Relaxed structures from a DFT study of S substituting for Co at the Σ11 (113)[1-10] symmetric tilt grain boundary in fluorite CoSi2

They can include metastable forms and reference structures, such as a clean host or a free molecule. Learned potentials proposed many of the starting structures, and made any amorphous part.

A slab (60 Co and 120 Si atoms, net moment 1.9 μB), relaxed in r2SCAN with the first 26 atoms held:
180
Lattice="9.3966 6.233 0 -5.638 6.233 0 0 0 36.9" pbc="T T F"
Si 1.898 6.158 16.86
Si 3.777 12.391 16.86
Si -1.894 6.297 16.988
Si 5.623 6.297 16.988
Co -0.006 2.196 17.152
Co 1.874 8.429 17.152
Si -3.769 4.502 17.34
Si 3.748 4.502 17.34
Si -0.004 4.662 17.339
Si 1.875 10.895 17.339
Co -3.834 6.801 18.39
Co 3.683 6.801 18.39
Co 0.057 6.857 18.439
Co 7.574 6.857 18.439
Si -1.757 2.994 18.504
Si 1.75 2.966 18.503
Si 0.123 9.226 18.504
Si 3.63 9.199 18.503
Si -3.775 4.689 19.567
Si 3.742 4.689 19.567
Si 0.009 4.753 19.599
Si 1.889 10.986 19.599
Si -1.894 6.41 19.857
Si 5.624 6.41 19.857
Si 0.006 0.122 19.954
Si 1.886 6.355 19.954
Si -0.036 3.309 6.498
Si 1.734 9.586 6.483
Co 0.05 5.602 6.804
Co 7.543 5.623 6.83
Co 3.853 5.912 6.838
Si 0.094 7.913 7.218
Si 7.615 7.915 7.216
Si 3.541 8.142 7.173
Si 1.71 1.723 7.257
Si -1.767 6.152 7.947
Si 5.736 6.059 8.032
Si -5.616 6.234 7.963
Si 1.88 6.255 7.987
Co 5.556 8.338 8.203
Co -1.942 8.366 8.236
Co -0.043 2.257 8.616
Co 1.83 8.504 8.618
Si -3.801 4.351 8.672
Si 3.767 4.436 8.676
Si 0.056 4.496 8.749
Si 1.907 10.736 8.776
Si -2.009 2.708 9.574
Si 1.925 2.761 9.602
Si -0.138 8.97 9.588
Si 3.792 8.956 9.622
Co -1.933 4.991 9.859
Co 3.808 11.235 9.935
Co 1.915 5.024 9.961
Co 5.637 4.984 9.993
Si -1.906 7.273 10.322
Si 5.614 7.264 10.331
Si -0.007 0.999 10.446
Si 1.878 7.251 10.455
Si -0.031 5.571 11.109
Si 7.531 5.576 11.148
Si -3.744 5.574 11.166
Si 3.772 5.567 11.187
Co 1.898 1.598 11.604
Co -0.05 7.812 11.594
Co 3.784 7.825 11.617
Co 7.475 7.828 11.591
Si -1.898 3.882 11.937
Si 1.891 3.882 11.97
Si 5.62 3.858 11.995
Si 3.772 10.115 11.961
Si -0.015 2.163 12.788
Si -1.89 8.4 12.832
Si 1.863 8.39 12.793
Si 5.636 8.398 12.835
Co -0.015 4.467 13.103
Co 1.884 10.693 13.129
Co -3.755 4.458 13.168
Co 3.752 4.45 13.194
Si -3.767 6.719 13.613
Si -0.001 6.713 13.609
Si 3.75 6.713 13.621
Si 7.517 6.716 13.609
Si -1.878 5.023 14.344
Si 1.856 5.025 14.338
Si 3.753 11.261 14.341
Si 5.644 5.025 14.35
Co -0.006 1.05 14.87
Co -1.88 7.26 14.88
Co 1.869 7.28 14.874
Co 5.638 7.263 14.886
Si 3.761 3.31 15.143
Si -0.012 3.359 15.055
Si 1.871 9.586 15.067
Si 5.643 9.551 15.131
Si 1.945 1.594 16.056
Si -0.083 7.849 16.077
Si 3.825 7.828 16.057
Si 7.437 7.851 16.075
Co -1.855 3.93 16.398
Co 1.843 3.879 16.381
Co 5.66 3.928 16.401
Co 3.726 10.112 16.382
Co 1.869 4.017 20.519
Co -1.876 4.077 20.499
Co 5.641 4.078 20.5
Co 3.748 10.25 20.517
Si 1.877 1.738 20.764
Si -0.006 8 20.758
Si 3.759 7.971 20.758
Si 7.512 7.999 20.759
Si -0.013 3.452 21.746
Si 3.763 3.461 21.745
Si 1.868 9.688 21.747
Si 5.643 9.691 21.742
Co -1.882 7.416 21.932
Co 1.878 7.413 21.946
Co 5.636 7.414 21.93
Co -0.005 1.179 21.952
Si -1.888 5.171 22.518
Si 1.879 5.162 22.513
Si 5.631 5.171 22.522
Si 3.752 11.396 22.51
Si 3.761 6.847 23.204
Si -3.758 6.854 23.214
Si -0.004 6.856 23.212
Si 7.509 6.859 23.22
Co -3.768 4.593 23.718
Co 0.001 4.597 23.702
Co 3.755 4.596 23.728
Co 1.875 10.835 23.711
Si -0.012 2.299 24.017
Si -1.893 8.526 24.029
Si 1.878 8.536 24.005
Si 5.628 8.52 24.028
Si -1.875 4.011 24.873
Si 1.87 4.006 24.896
Si 5.64 4.032 24.899
Si 3.748 10.244 24.886
Co 1.839 1.721 25.239
Co 3.727 7.937 25.222
Co 0.022 7.978 25.221
Co 7.526 7.964 25.242
Si -3.779 5.711 25.701
Si 0.024 5.726 25.675
Si 3.752 5.698 25.726
Si 7.535 5.721 25.691
Si -1.884 7.371 26.369
Si 5.628 7.408 26.43
Si -0.018 1.169 26.506
Si 1.861 7.41 26.499
Co -1.828 5.147 26.869
Co 1.844 5.14 26.941
Co 5.679 5.173 26.937
Co 3.721 11.358 26.945
Si -1.872 2.87 27.234
Si 0.043 9.112 27.217
Si 3.696 9.062 27.169
Si 1.803 2.852 27.259
Si -3.678 4.649 28.02
Si -0.021 4.527 28.138
Si 3.772 4.563 28.075
Co -1.882 8.547 28.248
Si 1.81 10.783 28.174
Co 5.571 8.631 28.34
Co -0.056 2.276 28.58
Co 1.873 8.533 28.578
Si 0.04 0.058 28.93
Si -1.825 6.308 28.912
Si 1.964 6.281 28.867
Si 5.641 6.369 28.907
Co 3.788 10.21 29.233
Si 1.984 1.792 29.607
Si -0.11 8.092 29.561
Si 7.388 8.057 29.579
Si 3.789 7.93 29.684
Co -3.73 5.728 29.964
Co 3.786 5.678 30.02
Si 3.726 3.405 30.361
Si 5.818 9.773 30.392
